Relaxed crystal structures

Ho5Tl3 (I4/mcm), relaxed in r2SCAN:
{"group": "I4/mcm", "cell": {"a": 11.959, "c": 6.219}, "sites": [["Ho", "4b", 0, 0.5, 0.25], ["Ho", "16k", 0.0829, 0.2164, 0], ["Tl", "4a", 0, 0, 0.25], ["Tl", "8h", 0.1597, 0.6597, 0]]}

Ho5Tl3 (Pnma), relaxed in r2SCAN:
{"group": "Pnma", "cell": {"a": 12.822, "b": 9.813, "c": 7.19}, "sites": [["Ho", "8d", 0.094, 0.03, 0.1727], ["Ho", "4c", 0.2308, 0.25, 0.8374], ["Ho", "4c", 0.2825, 0.25, 0.3474], ["Ho", "4c", -0.0003, 0.25, 0.5126], ["Tl", "8d", 0.3377, 0.0021, 0.0888], ["Tl", "4c", 0.4831, 0.25, 0.5586]]}

Ho5Tl3 (P63/mcm), relaxed in PBEsol:
{"group": "P6_3/mcm", "cell": {"a": 8.861, "c": 6.459}, "sites": [["Ho", "4d", "1/3", "2/3", 0], ["Ho", "6g", 0.2351, 0, 0.25], ["Tl", "6g", 0.598, 0, 0.25]]}

Ho5Tl3 (Cmmm), relaxed in r2SCAN:
{"group": "Cmmm", "cell": {"a": 11.101, "b": 8.088, "c": 4.996}, "sites": [["Ho", "2a", 0, 0, 0], ["Ho", "4e", 0.25, 0.25, 0], ["Ho", "4j", 0, 0.2907, 0.5], ["Tl", "2b", 0.5, 0, 0], ["Tl", "4h", 0.194, 0, 0.5]]}

Ho5Tl3 (C2/m), no spin, relaxed in r2SCAN:
{"group": "C2/m", "cell": {"a": 8.908, "b": 15.434, "c": 6.609, "beta": 91.14}, "sites": [["Ho", "4g", 0, 0.3198, 0], ["Ho", "4h", 0, 0.3469, 0.5], ["Ho", "4i", 0.2329, 0, 0.2371], ["Ho", "8j", 0.8799, 0.1188, 0.2572], ["Tl", "4i", 0.5972, 0, 0.2092], ["Tl", "8j", 0.701, 0.2995, 0.2724]]}

Ho5Tl3 (C2/c), relaxed in r2SCAN:
{"group": "C2/c", "cell": {"a": 15.413, "b": 8.911, "c": 6.616, "beta": 91.12}, "sites": [["Ho", "8f", 0.3334, 0.0236, 0.0006], ["Ho", "4e", 0, 0.2409, 0.25], ["Ho", "8f", 0.1175, 0.8842, 0.2372], ["Tl", "4e", 0, 0.5996, 0.25], ["Tl", "8f", 0.2984, 0.7011, 0.2136]]}

Ho5Tl3 (Pnma), relaxed in r2SCAN:
{"group": "Pnma", "cell": {"a": 6.6, "b": 15.434, "c": 8.914}, "sites": [["Ho", "8d", -0.0035, 0.0836, 0.771], ["Ho", "4c", 0.2707, 0.75, 0.9893], ["Ho", "8d", 0.249, 0.868, 0.6335], ["Tl", "4c", 0.2511, 0.75, 0.3487], ["Tl", "8d", 0.2159, 0.0486, 0.4507]]}

Ho5Tl3 (C2/m), relaxed in r2SCAN:
{"group": "C2/m", "cell": {"a": 8.906, "b": 15.424, "c": 6.614, "beta": 91.05}, "sites": [["Ho", "4g", 0, 0.3199, 0], ["Ho", "4h", 0, 0.3475, 0.5], ["Ho", "4i", 0.2326, 0, 0.2372], ["Ho", "8j", 0.879, 0.1187, 0.2583], ["Tl", "4i", 0.5973, 0, 0.2097], ["Tl", "8j", 0.7007, 0.2994, 0.2731]]}
